Relaxed structures: Pnma YScO3(110) on Pnnm FeP2(001)

1 cell of YScO3(110) on 2 of FeP2(001), with [001] along [010]; the film is strained by +3.8% and +1.0% in the plane and −1.4% along its normal. The learned potential PET-MAD placed the film on the substrate, for up to three pairs of terminations. DFT then relaxed up to 6 Å on each side of the interface, with the rest of the substrate held and the rest of the film rigid, and the same atoms of each slab alone.

The interface (34 Fe, 48 O, 68 P, 16 Sc and 16 Y atoms), relaxed in r2SCAN+rVV10:
182
Lattice="0 5.6211 0 -9.8365 0 0 0 0 56" pbc="T T F"
Fe -9.833 0.001 7.549
Fe -4.915 0.001 7.549
P -9.035 2.02 7.537
P -4.117 2.02 7.537
P -5.71 3.601 7.533
P -0.792 3.601 7.533
P -6.534 0.743 8.735
P -1.616 0.743 8.735
P -8.213 4.885 8.731
P -3.294 4.885 8.731
Fe -7.375 2.813 8.76
Fe -2.457 2.813 8.76
P -8.996 2.074 10.138
P -4.078 2.074 10.138
P -5.756 3.555 10.138
P -0.838 3.555 10.138
Fe -9.834 0.002 10.161
Fe -4.915 0.002 10.161
P -6.535 0.731 11.477
P -1.617 0.731 11.477
Fe -7.377 2.811 11.48
Fe -2.459 2.811 11.48
P -8.218 4.89 11.477
P -3.299 4.89 11.477
Fe -4.918 0 12.822
Fe 0 0 12.822
P -8.996 2.076 12.822
P -4.078 2.076 12.822
P -5.758 3.545 12.822
P -0.84 3.545 12.822
P -6.537 0.735 14.177
P -1.619 0.735 14.177
Fe -7.377 2.811 14.177
Fe -2.459 2.811 14.177
P -8.217 4.886 14.177
P -3.299 4.886 14.177
Fe -4.918 0 15.532
Fe 0 0 15.532
P -8.996 2.076 15.532
P -4.078 2.076 15.532
P -5.758 3.545 15.532
P -0.84 3.545 15.532
P -6.537 0.735 16.888
P -1.619 0.735 16.888
Fe -7.377 2.811 16.888
Fe -2.459 2.811 16.888
P -8.217 4.886 16.888
P -3.299 4.886 16.888
Fe -4.918 0 18.243
Fe 0 0 18.243
P -8.996 2.076 18.243
P -4.078 2.076 18.243
P -5.758 3.545 18.243
P -0.84 3.545 18.243
P -6.537 0.735 19.598
P -1.619 0.735 19.598
Fe -7.377 2.811 19.598
Fe -2.459 2.811 19.598
P -8.217 4.886 19.598
P -3.299 4.886 19.598
Fe -4.918 0 20.954
Fe 0 0 20.954
P -8.996 2.076 20.954
P -4.078 2.076 20.954
P -5.758 3.545 20.954
P -0.84 3.545 20.954
P -6.537 0.735 22.309
P -1.619 0.735 22.309
Fe -7.377 2.811 22.309
Fe -2.459 2.811 22.309
P -8.217 4.886 22.309
P -3.299 4.886 22.309
Fe -4.918 0 23.665
Fe 0 0 23.665
P -8.996 2.076 23.665
P -4.078 2.076 23.665
P -5.758 3.545 23.665
P -0.84 3.545 23.665
P -6.54 0.738 25.006
P -1.609 0.736 25.045
Fe -7.38 2.81 25.018
Fe -2.464 2.813 25.033
P -8.223 4.891 25.033
P -3.299 4.887 25.02
P -4.104 2.074 26.342
Fe -9.824 0.019 26.372
P -8.988 2.072 26.373
P -5.795 3.538 26.389
P -0.823 3.572 26.355
Fe -4.928 5.615 26.366
Fe -7.398 2.767 27.745
Fe -2.482 2.868 27.721
P -3.307 4.925 27.724
P -6.502 0.682 27.761
P -8.228 4.845 27.815
P -1.61 0.783 27.862
P -4.101 2.089 28.894
P -0.906 3.743 28.931
Fe -9.812 0.02 29.067
Fe -4.819 0.042 29.107
P -9.178 2.216 29.132
P -5.76 3.491 29.19
Y -7.08 1.109 30.574
O -8.877 2.509 30.767
O -8.878 5.404 30.801
O -4.984 0.209 31.016
Sc -0.449 1.091 31.692
Sc -5.348 3.916 31.753
O -6.645 2.39 32.291
O -3.733 3.173 32.508
Y -8.614 3.927 32.555
O -2.006 0.258 32.785
O -0.714 2.833 32.921
Y -4.092 1.067 33.023
O -9.038 0.504 33.204
O -6.316 5.068 33.197
Sc -2.243 3.984 33.731
Sc -7.244 1.219 34.012
O -8.166 2.975 34.539
Y -0.641 1.254 34.788
O -5.41 1.89 34.765
O -3.825 5.121 34.86
O -2.587 2.329 35.077
Y -5.843 4.067 35.277
O -0.909 4.688 35.282
O -7.763 0.056 35.635
Sc -3.999 1.176 36.161
Sc -8.917 3.989 36.163
O -0.148 2.259 36.734
O -7.104 3.266 37.035
Y -2.215 3.899 37.036
O -5.469 0.099 37.257
O -4.236 2.907 37.339
O -2.579 0.45 37.569
Y -7.493 1.1 37.561
O -9.517 5.076 37.88
Sc -0.774 1.174 38.441
Sc -5.692 3.989 38.443
O -1.872 2.894 39.007
Y -3.888 1.258 39.322
O -8.804 1.899 39.319
O -7.149 5.067 39.548
O -5.912 2.257 39.629
Y -9.171 4.074 39.85
O -4.28 4.709 39.854
O -1.395 0.093 40.153
Sc -7.385 1.176 40.723
Sc -2.466 3.989 40.724
O -3.534 2.259 41.295
O -0.653 3.266 41.596
Y -5.6 3.899 41.597
O -8.855 0.099 41.818
O -7.622 2.907 41.901
O -5.965 0.45 42.13
Y -1.042 1.1 42.122
O -3.066 5.076 42.441
Sc -4.159 1.174 43.003
Sc -9.078 3.989 43.004
O -5.243 2.885 43.537
Y -7.335 1.248 43.84
O -2.348 1.909 43.884
O -0.67 5.132 44.096
O -9.319 2.27 44.176
Y -2.637 4.08 44.369
O -7.639 4.701 44.356
O -4.758 0.046 44.675
Sc -5.838 3.99 45.149
Sc -0.93 1.25 45.408
O -6.888 2.264 45.771
O -4.074 3.197 46.248
Y -8.95 4.038 46.17
O -2.475 0.059 46.29
O -1.172 3.103 46.37
O -9.291 0.499 46.668
Y -4.552 0.945 46.739
O -6.462 5.159 46.855
Sc -7.615 1.39 47.413
Sc -2.675 4.089 47.408
O -8.154 3.218 48.064
O -5.808 1.791 48.382
Y -6.018 3.882 48.525
O -4.08 4.9 48.503

The strained slab of Pnma YScO3(110) alone (48 O, 16 Sc and 16 Y atoms), relaxed in r2SCAN+rVV10:
80
Lattice="0 5.6211 0 -9.8365 0 0 0 0 32" pbc="T T F"
Y -7.073 1.079 7.082
O -9.003 2.108 7.077
O -7.271 4.611 7.197
O -4.926 0.419 7.528
Sc -0.564 1.304 8.181
Sc -5.467 4.216 8.178
O -6.614 2.377 8.738
O -3.786 3.33 8.914
Y -8.517 3.779 8.858
O -2.059 0.322 9.221
O -8.985 0.417 9.321
O -0.752 2.889 9.307
Y -4.129 1.245 9.422
O -6.194 5.097 9.816
Sc -2.305 4.084 10.173
Sc -7.236 1.203 10.438
O -8.318 2.878 10.915
Y -0.594 1.296 11.214
O -5.438 1.917 11.227
O -3.758 5.107 11.403
O -2.568 2.35 11.492
O -0.893 4.744 11.697
Y -5.742 4.081 11.759
O -7.853 0.104 12.04
Sc -4.005 1.203 12.58
Sc -8.924 4.015 12.581
O -0.155 2.285 13.152
O -7.11 3.292 13.454
Y -2.221 3.925 13.454
O -5.476 0.126 13.675
O -4.243 2.933 13.758
O -2.586 0.476 13.988
Y -7.499 1.127 13.98
O -9.523 5.103 14.298
Sc -0.78 1.201 14.86
Sc -5.699 4.015 14.862
O -1.878 2.921 15.426
Y -3.895 1.284 15.741
O -8.81 1.925 15.737
O -5.919 2.283 16.047
O -7.156 5.093 15.967
Y -9.177 4.1 16.269
O -4.287 4.736 16.273
O -1.402 0.119 16.572
Sc -7.391 1.203 17.142
Sc -2.473 4.015 17.142
O -3.541 2.285 17.714
O -0.659 3.292 18.015
Y -5.607 3.925 18.016
O -8.861 0.126 18.237
O -7.629 2.933 18.319
O -5.972 0.476 18.549
Y -1.048 1.127 18.541
O -3.072 5.103 18.86
Sc -4.166 1.201 19.421
Sc -9.085 4.015 19.423
O -5.25 2.912 19.956
Y -7.342 1.274 20.258
O -2.354 1.935 20.303
O -0.677 5.158 20.514
O -9.326 2.296 20.594
Y -2.644 4.106 20.788
O -7.646 4.728 20.774
O -4.764 0.073 21.093
Sc -5.845 4.016 21.568
Sc -0.937 1.277 21.827
O -6.894 2.29 22.189
Y -8.957 4.064 22.588
O -2.482 0.085 22.709
O -4.081 3.223 22.667
O -1.179 3.13 22.789
O -9.297 0.525 23.086
Y -4.559 0.971 23.157
O -6.468 5.186 23.274
Sc -7.622 1.417 23.832
Sc -2.682 4.116 23.827
O -8.161 3.244 24.483
O -5.815 1.818 24.801
Y -6.025 3.908 24.943
O -4.087 4.927 24.922

The interface (34 Fe, 48 O, 68 P, 16 Sc and 16 Y atoms), relaxed in r2SCAN+rVV10:
182
Lattice="0 5.6211 0 -9.8365 0 0 0 0 56" pbc="T T F"
Fe -9.833 0.001 7.443
Fe -4.915 0.001 7.443
P -9.035 2.02 7.431
P -4.117 2.02 7.431
P -5.71 3.601 7.427
P -0.792 3.601 7.427
P -6.534 0.743 8.629
P -1.616 0.743 8.629
P -8.213 4.885 8.625
P -3.294 4.885 8.625
Fe -7.375 2.813 8.654
Fe -2.457 2.813 8.654
P -8.996 2.074 10.032
P -4.078 2.074 10.032
P -5.756 3.555 10.031
P -0.838 3.555 10.031
Fe -9.834 0.002 10.055
Fe -4.915 0.002 10.055
P -6.535 0.731 11.371
P -1.617 0.731 11.371
Fe -7.377 2.811 11.374
Fe -2.459 2.811 11.374
P -8.218 4.89 11.371
P -3.299 4.89 11.371
Fe -4.918 0 12.715
Fe 0 0 12.715
P -8.996 2.076 12.715
P -4.078 2.076 12.715
P -5.758 3.545 12.715
P -0.84 3.545 12.715
P -6.537 0.735 14.071
P -1.619 0.735 14.071
Fe -7.377 2.811 14.071
Fe -2.459 2.811 14.071
P -8.217 4.886 14.071
P -3.299 4.886 14.071
Fe -4.918 0 15.426
Fe 0 0 15.426
P -8.996 2.076 15.426
P -4.078 2.076 15.426
P -5.758 3.545 15.426
P -0.84 3.545 15.426
P -6.537 0.735 16.782
P -1.619 0.735 16.782
Fe -7.377 2.811 16.782
Fe -2.459 2.811 16.782
P -8.217 4.886 16.782
P -3.299 4.886 16.782
Fe -4.918 0 18.137
Fe 0 0 18.137
P -8.996 2.076 18.137
P -4.078 2.076 18.137
P -5.758 3.545 18.137
P -0.84 3.545 18.137
P -6.537 0.735 19.492
P -1.619 0.735 19.492
Fe -7.377 2.811 19.492
Fe -2.459 2.811 19.492
P -8.217 4.886 19.492
P -3.299 4.886 19.492
Fe -4.918 0 20.848
Fe 0 0 20.848
P -8.996 2.076 20.848
P -4.078 2.076 20.848
P -5.758 3.545 20.848
P -0.84 3.545 20.848
P -6.537 0.735 22.203
P -1.619 0.735 22.203
Fe -7.377 2.811 22.203
Fe -2.459 2.811 22.203
P -8.217 4.886 22.203
P -3.299 4.886 22.203
Fe -4.918 0 23.558
Fe 0 0 23.558
P -8.996 2.076 23.558
P -4.078 2.076 23.558
P -5.758 3.545 23.558
P -0.84 3.545 23.558
P -6.537 0.735 24.909
P -1.617 0.737 24.913
Fe -7.38 2.814 24.9
Fe -2.463 2.809 24.925
P -8.223 4.884 24.905
P -3.304 4.884 24.922
Fe 0 0.003 26.262
P -8.993 2.086 26.255
P -4.083 2.073 26.252
P -0.841 3.547 26.291
P -5.773 3.551 26.273
Fe -4.921 5.613 26.267
P -6.55 0.743 27.618
P -1.613 0.718 27.621
Fe -7.391 2.813 27.584
Fe -2.44 2.787 27.663
P -8.28 4.893 27.681
P -3.33 4.867 27.695
P -4.091 2.003 28.847
Fe -4.984 0.014 28.961
Fe -0.043 0.121 28.98
P -8.896 2.162 29.041
P -5.694 3.441 29.039
P -0.853 3.524 29.147
O -5.864 0.023 30.645
O -8.237 2.365 30.567
Y -7.864 4.614 30.727
O -0.039 0.38 30.808
Sc -6.266 1.838 31.336
Sc -1.303 4.593 31.517
O -2.905 3.468 31.988
O -9.437 3.938 32.382
Y -4.634 4.752 32.402
O -6.587 3.593 32.547
O -7.64 0.724 32.557
Y -9.628 1.711 32.611
O -4.849 1.328 32.776
O -1.901 0.392 32.95
Sc -3.027 2.09 33.543
Sc -8.011 4.7 33.76
O -4.246 3.655 34.3
O -1.236 2.752 34.451
Y -6.132 2.037 34.551
O -9.447 0.225 34.756
O -8.153 3.027 34.928
Y -1.659 4.923 35.035
O -6.546 5.479 35.057
O -3.642 0.865 35.304
Sc -9.67 1.976 35.929
Sc -4.752 4.789 35.931
O -5.819 3.059 36.502
O -2.938 4.066 36.803
Y -7.886 4.699 36.804
O -1.303 0.899 37.025
O -0.07 3.707 37.107
O -8.25 1.25 37.337
Y -3.327 1.9 37.329
O -5.351 0.255 37.648
Sc -6.445 1.975 38.209
Sc -1.527 4.789 38.211
O -7.543 3.695 38.775
Y -9.559 2.058 39.091
O -4.638 2.699 39.087
O -2.984 0.246 39.316
O -1.747 3.057 39.397
Y -5.005 4.874 39.618
O -0.114 5.51 39.622
O -7.066 0.893 39.921
Sc -3.219 1.976 40.491
Sc -8.137 4.789 40.492
O -9.205 3.059 41.063
O -6.324 4.066 41.364
Y -1.435 4.699 41.365
O -4.689 0.899 41.586
O -3.456 3.707 41.669
O -1.799 1.25 41.898
Y -6.713 1.9 41.891
O -8.736 0.255 42.209
Sc -9.83 1.975 42.771
Sc -4.912 4.789 42.773
O -1.126 3.687 43.365
Y -3.059 2.119 43.628
O -8.021 2.675 43.641
O -6.412 0.24 43.754
O -5.114 3.04 43.976
Y -8.429 4.855 44.181
O -3.504 5.58 44.27
O -0.565 0.888 44.42
Sc -6.6 1.863 44.961
Sc -1.687 4.934 45.159
O -2.844 3.173 45.69
O -9.766 4.128 45.904
Y -4.888 4.45 46.028
O -8.027 0.791 46.078
O -6.904 3.605 46.121
O -5.197 0.988 46.418
Y -0.086 1.965 46.383
O -1.874 0.646 46.853
Sc -3.485 1.856 47.051
Sc -8.223 4.572 47.381
O -4.683 3.153 47.88
Y -6.706 1.84 48.027
O -8.689 2.747 48.073
O -7.112 5.521 48.625

The strained slab of Pnma YScO3(110) alone (48 O, 16 Sc and 16 Y atoms), relaxed in r2SCAN+rVV10:
80
Lattice="0 5.6211 0 -9.8365 0 0 0 0 32" pbc="T T F"
O -7.475 2.718 6.753
Y -7.873 4.667 7.319
O -5.89 5.559 7.282
O -0.045 0.345 7.482
Sc -6.348 1.766 7.979
Sc -1.239 4.665 8.305
O -2.856 3.463 8.501
O -9.374 3.802 8.944
Y -4.645 4.777 8.967
O -7.669 0.784 9.231
Y -9.68 1.641 9.334
O -6.532 3.592 9.282
O -4.797 1.32 9.439
O -1.875 0.367 9.663
Sc -3.041 2.13 10.185
Sc -7.962 4.672 10.386
O -4.157 3.705 10.93
O -1.224 2.774 11.078
Y -6.122 2.049 11.176
O -9.448 0.23 11.381
O -8.149 3.052 11.604
Y -1.67 4.931 11.732
O -6.541 5.487 11.704
O -3.626 0.893 11.972
Sc -9.661 1.986 12.578
Sc -4.743 4.799 12.579
O -5.81 3.068 13.15
O -2.929 4.076 13.451
Y -7.877 4.709 13.452
O -1.294 0.909 13.673
O -0.061 3.717 13.755
O -8.241 1.26 13.985
Y -3.318 1.91 13.977
O -5.342 0.265 14.296
Sc -6.436 1.984 14.857
Sc -1.518 4.799 14.859
O -7.534 3.704 15.423
Y -9.55 2.068 15.739
O -4.629 2.709 15.735
O -2.975 0.256 15.964
O -1.738 3.067 16.045
Y -4.996 4.884 16.266
O -0.105 5.519 16.27
O -7.057 0.903 16.569
Sc -3.21 1.986 17.139
Sc -8.128 4.799 17.14
O -9.196 3.068 17.711
O -6.315 4.076 18.012
Y -1.426 4.709 18.013
O -4.68 0.909 18.234
O -3.447 3.717 18.316
O -1.79 1.26 18.546
Y -6.704 1.91 18.538
O -8.727 0.265 18.857
Sc -9.821 1.984 19.419
Sc -4.904 4.799 19.421
O -1.117 3.696 20.013
Y -3.05 2.129 20.276
O -8.012 2.685 20.289
O -6.403 0.25 20.402
O -5.106 3.05 20.624
Y -8.42 4.865 20.829
O -3.495 5.59 20.917
O -0.556 0.898 21.068
Sc -6.591 1.873 21.609
Sc -1.678 4.944 21.806
O -2.835 3.183 22.338
O -9.757 4.138 22.552
O -8.018 0.801 22.726
Y -4.878 4.46 22.676
O -6.895 3.615 22.769
Y -0.077 1.974 23.031
O -5.188 0.998 23.066
O -1.865 0.656 23.501
Sc -3.476 1.865 23.699
Sc -8.214 4.582 24.029
O -4.674 3.163 24.528
Y -6.697 1.85 24.675
O -8.68 2.757 24.721
O -7.103 5.531 25.273
